Relaxed structures from a DFT study of Al on C's site at the intrinsic stacking fault on (111) in SiC (F-43m)

They can include metastable forms, forms that only their symmetry keeps from distorting, and reference structures, such as a clean host or a free molecule. Many lattices were held, and may come from another functional. Learned potentials proposed many of the starting structures, and made any amorphous part.

The perfect crystal (SiC), relaxed in r2SCAN with the lattice free:
{"group": "F-43m", "cell": {"a": 4.354}, "sites": [["C", "4c", 0.25, 0.25, 0.25], ["Si", "4a", 0, 0, 0]]}

A periodic cell with the fault and no guest (11 C and 11 Si atoms), relaxed in r2SCAN:
22
Lattice="3.0787 0 0 1.5394 2.6663 0 0 0 27.6685" pbc="T T T"
C 0 0 1.878
Si 3.079 1.778 2.505
C 3.079 1.778 4.392
Si 1.539 0.889 5.019
C 1.539 0.889 6.906
Si 0 0 7.533
C 0 0 9.42
Si 3.079 1.778 10.046
C 3.079 1.778 11.933
Si 1.539 0.889 12.565
C 1.539 0.889 14.456
Si 3.079 1.778 15.087
C 3.079 1.778 16.978
Si 1.539 0.889 17.605
C 1.539 0.889 19.49
Si 0 0 20.118
C 0 0 22.005
Si 3.079 1.778 22.632
C 3.079 1.778 24.519
Si 1.539 0.889 25.146
C 1.539 0.889 27.032
Si 0 0 27.66

A periodic cell with the fault and no guest (20 C and 20 Si atoms), relaxed in r2SCAN:
40
Lattice="3.0787 0 0 1.5394 2.6663 0 0 0 50.2917" pbc="T T T"
C 0 0 1.877
Si 3.079 1.778 2.505
C 3.079 1.778 4.391
Si 1.539 0.889 5.019
C 1.539 0.889 6.905
Si 0 0 7.533
C 0 0 9.419
Si 3.079 1.778 10.046
C 3.079 1.778 11.933
Si 1.539 0.889 12.56
C 1.539 0.889 14.446
Si 0 0 15.074
C 0 0 16.96
Si 3.079 1.778 17.588
C 3.079 1.778 19.474
Si 1.539 0.889 20.102
C 1.539 0.889 21.987
Si 0 0 22.62
C 0 0 24.51
Si 1.539 0.889 25.142
C 1.539 0.889 27.032
Si 0 0 27.659
C 0 0 29.545
Si 3.079 1.778 30.173
C 3.079 1.778 32.059
Si 1.539 0.889 32.687
C 1.539 0.889 34.573
Si 0 0 35.2
C 0 0 37.087
Si 3.079 1.778 37.714
C 3.079 1.778 39.6
Si 1.539 0.889 40.228
C 1.539 0.889 42.114
Si 0 0 42.742
C 0 0 44.628
Si 3.079 1.778 45.256
C 3.079 1.778 47.142
Si 1.539 0.889 47.769
C 1.539 0.889 49.655
Si 0 0 50.283

A periodic cell with the fault and a point defect at one site (1 Al, 131 C and 132 Si atoms, charge -1), relaxed in r2SCAN:
264
Lattice="9.2362 -5.3325 0 0 10.6651 0 0 0 27.6685" pbc="T T T"
C 4.619 -2.667 1.874
C 7.697 -2.666 1.874
C 0.002 0 1.872
C 3.079 0 1.873
C 6.158 0 1.874
C 1.54 2.665 1.872
C 4.62 2.666 1.874
C 7.698 2.666 1.874
C 0.001 5.332 1.874
C 3.08 5.332 1.874
C 6.159 5.333 1.874
C 1.54 7.998 1.874
Si 6.158 -3.555 2.501
Si 1.54 -0.889 2.499
Si 4.618 -0.888 2.498
Si 7.697 -0.888 2.501
Si 0.001 1.777 2.499
Si 3.08 1.777 2.499
Si 6.159 1.778 2.501
Si 1.54 4.442 2.498
Si 4.62 4.444 2.501
Si 7.699 4.444 2.498
Si 0.001 7.109 2.501
Si 3.08 7.109 2.501
C 6.157 -3.555 4.381
C 1.54 -0.89 4.379
C 4.617 -0.888 4.377
C 7.696 -0.888 4.381
C 0 1.777 4.379
C 3.08 1.777 4.379
C 6.16 1.778 4.381
C 1.54 4.441 4.376
C 4.621 4.444 4.381
C 7.7 4.445 4.376
C 0.001 7.108 4.381
C 3.08 7.108 4.381
Si 7.697 -4.444 5.007
Si 3.08 -1.779 5.007
Si 6.154 -1.775 5.007
Si 1.54 0.888 5.007
Si 4.62 0.889 5.007
Si 7.698 0.888 5.014
Si 0 3.555 5.007
Si 3.081 3.555 5.007
Si 6.163 3.557 5.007
Si 1.54 6.216 5.007
Si 4.619 6.221 5.014
Si 0.001 8.886 5.007
C 7.696 -4.442 6.884
C 6.149 -1.773 6.882
C 9.235 -1.778 6.884
C 1.541 0.888 6.885
C 4.621 0.89 6.884
C 7.698 0.888 6.896
C 3.083 3.555 6.884
C 6.168 3.56 6.882
C 1.54 6.21 6.882
C 4.619 6.221 6.896
C 0.002 8.884 6.884
C 3.079 8.884 6.884
Si 4.616 -2.665 7.524
Si 7.687 -2.66 7.505
Si 3.082 -0.002 7.512
Si 6.155 0.002 7.525
Si 1.541 2.668 7.512
Si 4.631 2.672 7.505
Si 7.701 2.668 7.525
Si 0.001 5.328 7.525
Si 3.08 5.328 7.524
Si 6.162 5.334 7.524
Si 9.235 5.331 7.512
Si 1.54 7.985 7.505
C 7.675 -2.654 9.37
C 3.082 -0.002 9.386
C 6.153 0.004 9.407
C 1.54 2.668 9.386
C 4.642 2.679 9.37
C 7.704 2.668 9.407
C 0 5.325 9.407
C 3.081 5.325 9.407
C 6.163 5.336 9.407
C 9.235 5.331 9.386
C 1.54 7.972 9.37
C 4.613 8 9.407
Si 6.154 -3.549 10.035
Si 9.21 -3.54 9.987
Si 4.613 -0.886 10.041
Si 7.69 -0.889 10.035
Si 3.106 1.792 9.987
Si 6.163 1.783 10.035
Si 1.54 4.436 10.041
Si 4.626 4.443 10.035
Si 7.704 4.447 10.041
Si 0.005 7.103 10.035
Si 3.076 7.103 10.035
Si 1.54 9.745 9.987
C 9.182 -3.524 11.831
C 3.135 1.809 11.831
C 1.54 9.712 11.831
C 6.151 -3.548 11.918
C 4.61 -0.884 11.93
C 7.687 -0.887 11.918
C 6.166 1.785 11.918
C 1.54 4.432 11.93
C 4.629 4.445 11.918
C 7.707 4.449 11.93
C 0.004 7.1 11.918
C 3.076 7.099 11.918
Si 1.54 0.888 12.242
Si 7.694 -4.432 12.559
Si 6.15 -1.773 12.566
Si 9.224 -1.781 12.559
Si 4.623 0.901 12.559
Si 7.698 0.888 12.558
Si 3.093 3.551 12.559
Si 6.167 3.559 12.566
Si 1.54 6.211 12.566
Si 4.619 6.221 12.558
Si 0.01 8.877 12.559
Si 3.071 8.877 12.559
Al 1.54 0.888 14.437
C 7.698 0.888 14.447
C 4.619 6.221 14.447
C 6.146 -1.771 14.461
C 9.184 -1.699 14.455
C 4.714 0.895 14.455
C 9.195 3.469 14.455
C 3.133 3.634 14.455
C 6.171 3.562 14.461
C 1.54 6.206 14.461
C 7.603 6.227 14.455
C 3.122 8.801 14.455
Si 4.606 -0.882 15.09
Si 7.667 -0.855 15.085
Si 9.223 1.733 15.085
Si 6.204 1.786 15.085
Si 1.54 4.428 15.09
Si 4.65 4.478 15.085
Si 7.711 4.451 15.09
Si 3.095 7.066 15.085
Si 6.113 7.119 15.085
Si 9.009 -3.424 15.193
Si 3.308 1.909 15.193
Si 1.54 9.512 15.193
C 4.61 -0.884 16.996
C 7.688 -0.88 16.99
C 6.172 1.781 16.99
C 9.234 1.764 16.99
C 1.54 4.432 16.996
C 7.707 4.449 16.996
C 4.629 4.453 16.99
C 3.083 7.096 16.99
C 6.145 7.114 16.99
C 9.186 -3.526 17.072
C 3.131 1.807 17.072
C 1.541 9.717 17.072
Si 6.153 -1.774 17.611
Si 9.223 -1.762 17.642
Si 1.54 0.888 17.585
Si 4.64 0.893 17.642
Si 7.698 0.888 17.62
Si 9.23 3.534 17.642
Si 3.094 3.571 17.642
Si 6.165 3.558 17.611
Si 1.54 6.214 17.611
Si 4.619 6.221 17.62
Si 7.677 6.225 17.642
Si 3.087 8.867 17.642
C 3.091 -1.785 19.526
C 6.16 -1.779 19.507
C 1.54 0.889 19.498
C 4.631 0.882 19.526
C 7.698 0.889 19.513
C 9.226 3.548 19.526
C 0 3.568 19.526
C 3.08 3.568 19.526
C 6.157 3.554 19.507
C 1.541 6.223 19.507
C 4.619 6.221 19.513
C 7.686 6.215 19.526
Si 4.626 -2.669 20.138
Si 7.698 -2.666 20.132
Si 0.001 0 20.128
Si 3.08 0 20.128
Si 6.164 -0.005 20.138
Si 1.54 2.666 20.128
Si 4.619 2.666 20.132
Si 7.692 2.664 20.138
Si 0.002 5.339 20.138
Si 3.079 5.339 20.138
Si 6.153 5.328 20.138
Si 1.54 7.998 20.132
C 4.623 -2.668 22.026
C 7.698 -2.666 22.022
C 0.001 0 22.02
C 3.079 0 22.02
C 6.161 -0.002 22.026
C 1.54 2.666 22.02
C 4.619 2.666 22.022
C 7.694 2.665 22.026
C 0.001 5.336 22.026
C 3.079 5.336 22.026
C 6.155 5.33 22.026
C 1.54 7.998 22.022
Si 6.16 -3.556 22.645
Si 1.54 -0.888 22.64
Si 4.619 -0.889 22.642
Si 7.7 -0.889 22.645
Si 0.001 1.777 22.64
Si 3.079 1.777 22.64
Si 6.157 1.776 22.645
Si 1.54 4.444 22.642
Si 4.617 4.443 22.645
Si 7.697 4.444 22.642
Si 0 7.112 22.645
Si 3.08 7.112 22.645
C 6.159 -3.556 24.531
C 1.54 -0.889 24.528
C 4.619 -0.889 24.529
C 7.699 -0.889 24.531
C 0.001 1.777 24.528
C 3.079 1.777 24.528
C 6.158 1.777 24.531
C 1.54 4.443 24.529
C 4.618 4.443 24.531
C 7.698 4.444 24.529
C 0.001 7.111 24.531
C 3.08 7.111 24.531
Si 1.54 0.889 25.149
Si 7.698 -4.444 25.151
Si 3.079 -1.777 25.151
Si 6.158 -1.778 25.151
Si 4.618 0.889 25.151
Si 7.698 0.889 25.152
Si 0.001 3.554 25.151
Si 3.079 3.555 25.151
Si 6.158 3.555 25.151
Si 1.54 6.221 25.151
Si 4.619 6.221 25.152
Si 0.001 8.888 25.151
C 7.698 -4.444 27.036
C 3.079 -1.777 27.036
C 6.158 -1.777 27.036
C 1.54 0.889 27.034
C 4.619 0.889 27.036
C 7.698 0.889 27.036
C 0.001 3.555 27.036
C 3.079 3.555 27.036
C 6.159 3.555 27.036
C 1.54 6.221 27.036
C 4.619 6.221 27.036
C 0.001 8.888 27.036
Si 4.619 -2.666 27.66
Si 7.698 -2.666 27.66
Si 0.001 0 27.659
Si 3.079 0 27.659
Si 6.158 0 27.66
Si 1.54 2.665 27.659
Si 4.619 2.666 27.66
Si 7.698 2.666 27.66
Si 0.001 5.332 27.66
Si 3.08 5.332 27.66
Si 6.158 5.333 27.66
Si 1.54 7.998 27.66

A periodic cell with the fault and a point defect at one site (1 Al, 131 C and 132 Si atoms, charge -1), relaxed in r2SCAN:
264
Lattice="9.2362 -5.3325 0 0 10.6651 0 0 0 27.6685" pbc="T T T"
Si 3.08 0 -0.002
Si 1.541 2.665 -0.002
Si 4.618 2.665 -0.002
C 4.619 -2.667 1.882
C 7.698 -2.668 1.882
C 0.001 -0.001 1.881
C 3.08 0 1.883
C 6.159 -0.001 1.881
C 1.541 2.665 1.883
C 4.618 2.665 1.883
C 7.698 2.665 1.882
C 0.001 5.332 1.882
C 3.08 5.332 1.881
C 6.158 5.332 1.882
C 1.54 7.998 1.882
Si 6.159 -3.556 2.506
Si 1.541 -0.89 2.505
Si 4.619 -0.89 2.505
Si 7.698 -0.89 2.505
Si 0.001 1.777 2.505
Si 3.08 1.777 2.508
Si 6.158 1.777 2.505
Si 1.541 4.443 2.505
Si 4.619 4.443 2.505
Si 7.698 4.443 2.505
Si 0.001 7.109 2.506
Si 3.08 7.109 2.505
C 6.159 -3.556 4.388
C 1.541 -0.89 4.387
C 4.619 -0.89 4.387
C 7.698 -0.89 4.387
C 0.001 1.777 4.387
C 3.08 1.777 4.39
C 6.158 1.777 4.387
C 1.541 4.443 4.387
C 4.619 4.443 4.387
C 7.698 4.443 4.387
C 0.001 7.109 4.388
C 3.08 7.109 4.387
Si 7.699 -4.444 5.013
Si 3.08 -1.779 5.013
Si 6.158 -1.778 5.013
Si 1.54 0.888 5.014
Si 4.62 0.888 5.014
Si 7.697 0.888 5.013
Si 0.001 3.554 5.013
Si 3.08 3.554 5.014
Si 6.159 3.554 5.013
Si 1.54 6.22 5.013
Si 4.619 6.22 5.013
Si 0.002 8.887 5.013
C 7.699 -4.444 6.893
C 6.157 -1.778 6.893
C 1.54 0.888 6.894
C 4.619 0.888 6.894
C 7.697 0.889 6.893
C 0 3.555 6.893
C 3.08 3.555 6.894
C 6.16 3.555 6.894
C 1.54 6.219 6.893
C 4.619 6.219 6.893
C 0.002 8.887 6.893
C 3.08 8.886 6.893
Si 7.696 -2.666 7.521
Si 0.001 -0.001 7.523
Si 3.08 -0.001 7.521
Si 6.159 -0.001 7.523
Si 9.235 0 7.521
Si 1.54 2.666 7.521
Si 4.62 2.666 7.521
Si 7.7 2.667 7.521
Si 3.08 5.332 7.523
Si 6.161 5.333 7.521
Si 1.54 7.996 7.521
Si 4.619 7.996 7.521
C 7.693 -2.664 9.398
C 0.001 0 9.402
C 3.079 -0.003 9.398
C 6.158 0 9.402
C 9.232 0.002 9.398
C 1.538 2.667 9.397
C 4.621 2.667 9.398
C 7.702 2.669 9.398
C 3.079 5.332 9.402
C 6.163 5.334 9.398
C 1.54 7.993 9.398
C 4.618 7.993 9.398
Si 6.158 -3.556 10.034
Si 9.231 -3.551 10.024
Si 4.618 -0.897 10.024
Si 7.696 -0.889 10.035
Si 3.079 1.777 10.023
Si 6.164 1.782 10.024
Si 1.533 4.446 10.024
Si 4.626 4.446 10.024
Si 7.698 4.444 10.035
Si 0.001 7.109 10.034
Si 3.079 7.108 10.035
Si 1.541 9.768 10.024
C 6.158 -3.555 11.914
C 9.223 -3.548 11.895
C 4.619 -0.904 11.895
C 7.697 -0.889 11.917
C 3.079 1.777 11.9
C 6.171 1.784 11.895
C 7.697 4.444 11.917
C 1.527 4.451 11.895
C 4.631 4.452 11.895
C 0 7.11 11.914
C 3.079 7.109 11.917
C 1.539 9.761 11.895
Si 1.514 0.873 12.505
Si 4.644 0.873 12.505
Si 3.079 3.584 12.505
Si 3.079 -1.776 12.553
Si 6.16 -1.78 12.554
Si 7.7 0.888 12.554
Si 0.002 3.554 12.553
Si 6.156 3.554 12.553
Si 9.234 3.552 12.554
Si 1.538 6.224 12.554
Si 4.619 6.224 12.554
Si 7.694 6.221 12.554
C 3.079 -1.77 14.446
C 6.165 -1.783 14.44
C 1.492 0.861 14.359
C 4.666 0.861 14.358
C 7.704 0.884 14.44
C 0.007 3.55 14.447
C 3.079 3.61 14.358
C 6.151 3.551 14.447
C 9.229 3.55 14.44
C 1.539 6.229 14.44
C 4.618 6.229 14.44
C 7.689 6.217 14.44
Si 3.079 1.777 14.804
Si 6.157 -3.556 15.085
Si 9.233 -3.568 15.078
Si 4.63 -0.886 15.078
Si 7.703 -0.893 15.082
Si 6.16 1.765 15.078
Si 7.691 4.44 15.082
Si 1.548 4.451 15.078
Si 4.609 4.452 15.078
Si 0 7.11 15.085
Si 3.078 7.116 15.082
Si 1.528 9.779 15.078
C 6.158 -3.556 16.977
C 9.141 -3.563 16.972
C 4.672 -0.968 16.971
C 7.709 -0.896 16.976
Al 3.079 1.777 17.003
C 6.253 1.77 16.971
C 7.685 4.436 16.976
C 1.498 4.529 16.972
C 4.659 4.53 16.972
C 0 7.109 16.977
C 3.079 7.124 16.976
C 1.485 9.697 16.972
Si 3.079 -1.763 17.597
Si 6.191 -1.808 17.604
Si 7.74 0.875 17.604
Si 0.013 3.547 17.597
Si 6.145 3.547 17.597
Si 9.203 3.524 17.604
Si 7.654 6.207 17.604
Si 1.53 6.264 17.604
Si 4.628 6.265 17.604
Si 1.302 0.751 17.722
Si 4.857 0.751 17.722
Si 3.079 3.829 17.722
C 3.079 -1.769 19.493
C 6.172 -1.783 19.504
C 7.709 0.878 19.504
C 0.008 3.55 19.493
C 6.149 3.55 19.493
C 9.222 3.549 19.504
C 1.542 6.236 19.504
C 4.615 6.236 19.504
C 7.685 6.211 19.504
C 1.487 0.858 19.599
C 4.67 0.858 19.6
C 3.079 3.615 19.599
Si 4.622 -2.656 20.123
Si 7.704 -2.676 20.124
Si 3.079 0 20.135
Si 1.54 2.665 20.135
Si 4.617 2.665 20.135
Si 7.69 2.657 20.124
Si 0.012 5.33 20.124
Si 6.146 5.33 20.124
Si 1.535 8.009 20.124
Si 6.189 -0.019 20.172
Si 9.204 5.313 20.173
Si 3.079 5.369 20.172
C 4.619 -2.66 22.019
C 7.703 -2.671 22.019
C 3.079 -0.002 22.03
C 1.538 2.666 22.03
C 4.62 2.666 22.03
C 7.691 2.661 22.019
C 0.007 5.329 22.019
C 6.151 5.329 22.019
C 1.539 8.005 22.019
C 6.181 -0.014 22.054
C 9.213 5.318 22.054
C 3.079 5.359 22.054
Si 6.158 -3.556 22.636
Si 4.623 -0.888 22.649
Si -0.001 1.772 22.649
Si 3.079 1.777 22.644
Si 6.158 1.772 22.649
Si 1.543 4.446 22.649
Si 4.614 4.446 22.649
Si 0 7.109 22.636
Si 1.535 9.777 22.649
Si 7.712 -0.898 22.656
Si 7.682 4.435 22.656
Si 3.079 7.126 22.656
C 6.158 -3.556 24.529
C 4.62 -0.89 24.538
C 7.706 -0.895 24.542
C 0 1.776 24.538
C 3.079 1.777 24.536
C 6.159 1.776 24.538
C 1.54 4.444 24.538
C 4.618 4.444 24.538
C 7.689 4.438 24.542
C 0 7.109 24.529
C 3.079 7.119 24.542
C 1.539 9.775 24.538
Si 3.079 -1.774 25.162
Si 6.16 -1.779 25.154
Si 1.54 0.888 25.156
Si 4.619 0.888 25.156
Si 7.699 0.886 25.154
Si 0.005 3.552 25.162
Si 3.079 3.554 25.156
Si 6.154 3.552 25.162
Si 9.234 3.553 25.154
Si 1.54 6.223 25.154
Si 4.618 6.223 25.154
Si 7.695 6.219 25.154
C 3.079 -1.776 27.047
C 6.159 -1.779 27.042
C 1.54 0.888 27.044
C 4.619 0.888 27.044
C 7.699 0.888 27.042
C 0.003 3.553 27.047
C 3.08 3.554 27.044
C 6.156 3.553 27.047
C 1.54 6.221 27.042
C 4.619 6.221 27.042
C 7.697 6.22 27.042
C 0 8.886 27.042
Si 4.619 -2.667 27.665
Si 7.698 -2.668 27.665
Si 0 -0.001 27.664
Si 6.159 -0.001 27.664
Si 7.697 2.665 27.665
Si 0.001 5.332 27.665
Si 3.079 5.332 27.664
Si 6.157 5.332 27.665
Si 1.54 7.999 27.665

A periodic cell with the fault and a point defect at one site (1 Al, 131 C and 132 Si atoms, charge -1), relaxed in r2SCAN:
264
Lattice="9.2362 -5.3325 0 0 10.6651 0 0 0 27.6685" pbc="T T T"
C 7.696 -2.665 1.868
C 0.003 0.001 1.862
C 3.079 -0.001 1.866
C 6.155 0.001 1.862
C 9.235 0.001 1.868
C 1.539 2.666 1.866
C 4.619 2.666 1.866
C 7.699 2.667 1.868
C 3.079 5.33 1.863
C 6.159 5.333 1.868
C 1.54 7.997 1.868
C 4.618 7.997 1.868
Si 6.158 -3.555 2.5
Si 1.54 -0.89 2.494
Si 4.618 -0.89 2.494
Si 7.693 -0.886 2.493
Si -0.001 1.778 2.494
Si 3.079 1.777 2.495
Si 6.158 1.778 2.494
Si 1.539 4.444 2.494
Si 4.619 4.444 2.494
Si 7.702 4.446 2.493
Si 0 7.11 2.5
Si 3.079 7.105 2.493
C 6.158 -3.555 4.382
C 9.235 -3.553 4.371
C 4.617 -0.891 4.372
C 7.688 -0.884 4.369
C 3.079 1.777 4.373
C 6.159 1.78 4.371
C 1.537 4.444 4.372
C 4.621 4.444 4.372
C 7.706 4.449 4.369
C 0 7.11 4.382
C 3.079 7.1 4.369
C 1.541 9.774 4.371
Si 7.7 -4.442 5.011
Si 6.155 -1.776 5.011
Si 9.225 -1.771 4.992
Si 1.538 0.887 5
Si 4.62 0.888 5.001
Si 7.694 0.89 5.011
Si 3.079 3.557 5.001
Si 6.169 3.561 4.992
Si 1.54 6.218 5.011
Si 4.618 6.218 5.011
Si 0.003 8.889 5.011
Si 3.079 8.875 4.992
C 7.701 -4.44 6.893
C 6.152 -1.776 6.893
C 9.214 -1.765 6.857
C 1.537 0.887 6.875
C 4.621 0.887 6.876
C 7.693 0.893 6.893
C 3.079 3.558 6.876
C 6.18 3.568 6.857
C 1.538 6.216 6.893
C 4.62 6.216 6.893
C 0.006 8.889 6.893
C 3.079 8.862 6.857
Si 7.694 -2.661 7.523
Si 0.004 0.002 7.528
Si 3.079 -0.032 7.478
Si 6.154 0.002 7.528
Si 9.23 0 7.523
Si 1.512 2.682 7.478
Si 4.646 2.682 7.478
Si 7.7 2.672 7.523
Si 3.079 5.328 7.528
Si 6.164 5.333 7.523
Si 1.543 7.993 7.523
Si 4.615 7.993 7.523
C 3.079 -0.068 9.323
C 1.481 2.7 9.323
C 4.677 2.7 9.323
C 7.692 -2.661 9.407
C 0.004 0.002 9.415
C 6.154 0.002 9.416
C 9.23 0.002 9.407
C 7.703 2.671 9.407
C 3.079 5.328 9.416
C 6.165 5.335 9.407
C 1.541 7.992 9.407
C 4.617 7.992 9.407
Si 3.079 1.778 9.719
Si 6.158 -3.555 10.042
Si 9.232 -3.551 10.044
Si 4.617 -0.894 10.043
Si 7.696 -0.888 10.049
Si 6.162 1.781 10.043
Si 1.534 4.446 10.044
Si 4.624 4.446 10.044
Si 7.698 4.444 10.049
Si 0 7.11 10.042
Si 3.079 7.109 10.049
Si 1.541 9.771 10.044
C 6.157 -3.555 11.926
C 9.14 -3.552 11.934
C 4.664 -0.974 11.934
C 7.703 -0.892 11.938
Al 3.079 1.777 11.897
C 6.255 1.781 11.934
C 7.691 4.441 11.938
C 1.489 4.526 11.934
C 4.67 4.526 11.934
C 0 7.11 11.926
C 3.079 7.117 11.938
C 1.494 9.691 11.934
Si 3.079 -1.773 12.572
Si 6.184 -1.812 12.563
Si 7.74 0.884 12.563
Si 9.21 3.52 12.563
Si 0.004 3.553 12.572
Si 6.154 3.553 12.572
Si 7.654 6.216 12.563
Si 1.523 6.261 12.563
Si 4.635 6.261 12.563
Si 1.311 0.757 12.66
Si 4.848 0.756 12.66
Si 3.079 3.819 12.66
C 3.079 -1.769 14.475
C 6.166 -1.786 14.467
C 1.49 0.86 14.543
C 4.667 0.86 14.543
C 7.709 0.885 14.468
C 9.227 3.547 14.467
C 0.008 3.551 14.475
C 3.079 3.612 14.543
C 6.15 3.551 14.474
C 1.537 6.233 14.467
C 4.621 6.233 14.468
C 7.685 6.218 14.467
Si 6.157 -3.555 15.1
Si 9.217 -3.558 15.123
Si 4.631 -0.904 15.123
Si 7.701 -0.891 15.095
Si 3.079 1.778 15.06
Si 6.177 1.774 15.122
Si 7.693 4.442 15.094
Si 1.533 4.462 15.123
Si 4.626 4.462 15.123
Si 0 7.11 15.1
Si 3.079 7.115 15.095
Si 1.527 9.761 15.123
C 6.158 -3.555 16.998
C 9.226 -3.548 17.013
C 4.617 -0.902 17.013
C 7.694 -0.887 16.996
C 3.079 1.777 16.98
C 6.168 1.785 17.012
C 1.528 4.45 17.013
C 4.63 4.449 17.013
C 7.7 4.446 16.995
C 0 7.11 16.998
C 3.079 7.106 16.995
C 1.54 9.763 17.013
Si 7.694 -4.443 17.621
Si 6.159 -1.78 17.621
Si 9.229 -1.773 17.626
Si 1.54 0.889 17.607
Si 4.617 0.889 17.607
Si 7.7 0.889 17.621
Si 3.079 3.554 17.607
Si 6.165 3.559 17.626
Si 9.235 3.552 17.621
Si 1.538 6.223 17.621
Si 4.62 6.223 17.621
Si 3.079 8.879 17.626
C 6.159 -1.779 19.509
C 9.234 -1.776 19.513
C 1.54 0.889 19.5
C 4.618 0.889 19.5
C 7.699 0.888 19.51
C 3.079 3.555 19.5
C 6.159 3.556 19.513
C 9.234 3.554 19.509
C 1.539 6.224 19.51
C 4.618 6.223 19.509
C 7.695 6.22 19.509
C 3.079 8.885 19.513
Si 4.619 -2.666 20.131
Si 7.697 -2.667 20.131
Si 0.001 0 20.126
Si 3.079 0.001 20.124
Si 6.157 0 20.126
Si 1.54 2.666 20.124
Si 4.617 2.666 20.124
Si 7.697 2.666 20.131
Si 0.001 5.333 20.131
Si 3.079 5.332 20.126
Si 6.157 5.333 20.131
Si 1.539 7.999 20.131
C 4.619 -2.666 22.018
C 7.697 -2.667 22.017
C 0.001 0 22.014
C 3.079 0 22.013
C 6.157 0 22.014
C 1.54 2.666 22.012
C 4.618 2.666 22.012
C 7.697 2.666 22.017
C 0 5.333 22.018
C 3.079 5.331 22.014
C 6.157 5.333 22.018
C 1.539 7.999 22.018
Si 6.158 -3.555 22.639
Si 1.54 -0.888 22.637
Si 4.618 -0.889 22.637
Si 7.696 -0.888 22.638
Si 0.001 1.778 22.637
Si 3.079 1.777 22.635
Si 6.157 1.778 22.637
Si 1.54 4.443 22.637
Si 4.618 4.443 22.637
Si 7.698 4.444 22.637
Si 0 7.11 22.639
Si 3.079 7.109 22.638
C 6.158 -3.555 24.523
C 1.54 -0.889 24.522
C 4.618 -0.889 24.522
C 7.696 -0.888 24.522
C 0.001 1.778 24.522
C 3.079 1.777 24.519
C 6.157 1.777 24.522
C 1.539 4.443 24.522
C 4.618 4.443 24.522
C 7.698 4.444 24.522
C 0 7.11 24.523
C 3.079 7.109 24.522
Si 7.697 -4.444 25.146
Si 3.079 -1.778 25.146
Si 6.157 -1.778 25.146
Si 1.54 0.889 25.145
Si 4.617 0.889 25.145
Si 7.697 0.889 25.146
Si 0 3.555 25.146
Si 3.079 3.554 25.145
Si 6.158 3.555 25.146
Si 1.539 6.221 25.146
Si 4.619 6.221 25.146
Si 0.001 8.887 25.146
C 7.698 -4.443 27.028
C 3.079 -1.779 27.029
C 6.157 -1.778 27.029
C 1.54 0.889 27.027
C 4.617 0.889 27.027
C 7.697 0.889 27.028
C 0 3.555 27.029
C 3.079 3.554 27.027
C 6.158 3.555 27.029
C 1.539 6.22 27.028
C 4.619 6.22 27.028
C 0.001 8.887 27.028
Si 4.619 -2.668 27.656
Si 7.696 -2.666 27.656
Si 0.001 0 27.653
Si 3.079 0 27.654
Si 6.157 0.001 27.653
Si 1.539 2.666 27.654
Si 4.618 2.666 27.654
Si 7.698 2.666 27.656
Si 0 5.333 27.656
Si 3.079 5.331 27.653
Si 6.159 5.333 27.656
Si 1.54 7.998 27.656
